Relaxed surfaces of TiFe2Co2Ni (P4/nmm)

Miller indices refer to the conventional cell with roughly a = 4.1 Å, c = 8.6 Å. A slab's termination, or an adsorbate's site, needn't be the most stable one. Unless it was free, the lattice is the bulk crystal's, which may come from another functional.

A (001) slab (8 Co, 8 Fe, 4 Ni and 4 Ti atoms, net moment 0.7 μB), relaxed in r2SCAN with the first 8 atoms held:
24
Lattice="4.0026 0 0 0 4.0026 0 0 0 31.4427" pbc="T T F"
Ti 3.002 1.001 13.305
Ti 1.001 3.002 13.305
Co 1.001 1.001 14.997
Ni 3.002 3.002 15.062
Fe 3.002 1.001 16.413
Fe 1.001 3.002 16.413
Co 1.001 1.001 17.838
Co 3.002 3.002 17.836
Fe 3.002 1.001 7.383
Fe 1.001 3.002 7.383
Co 1.001 1.001 8.747
Co 3.002 3.002 8.737
Fe 3.002 1.001 10.183
Fe 1.001 3.002 10.183
Ni 1.001 1.001 11.573
Co 3.002 3.002 11.585
Fe 3.002 1.001 19.26
Fe 1.001 3.002 19.26
Ni 1.001 1.001 20.653
Co 3.002 3.002 20.654
Ti 3.002 1.001 22.379
Ti 1.001 3.002 22.379
Co 1.001 1.001 23.79
Ni 3.002 3.002 23.838
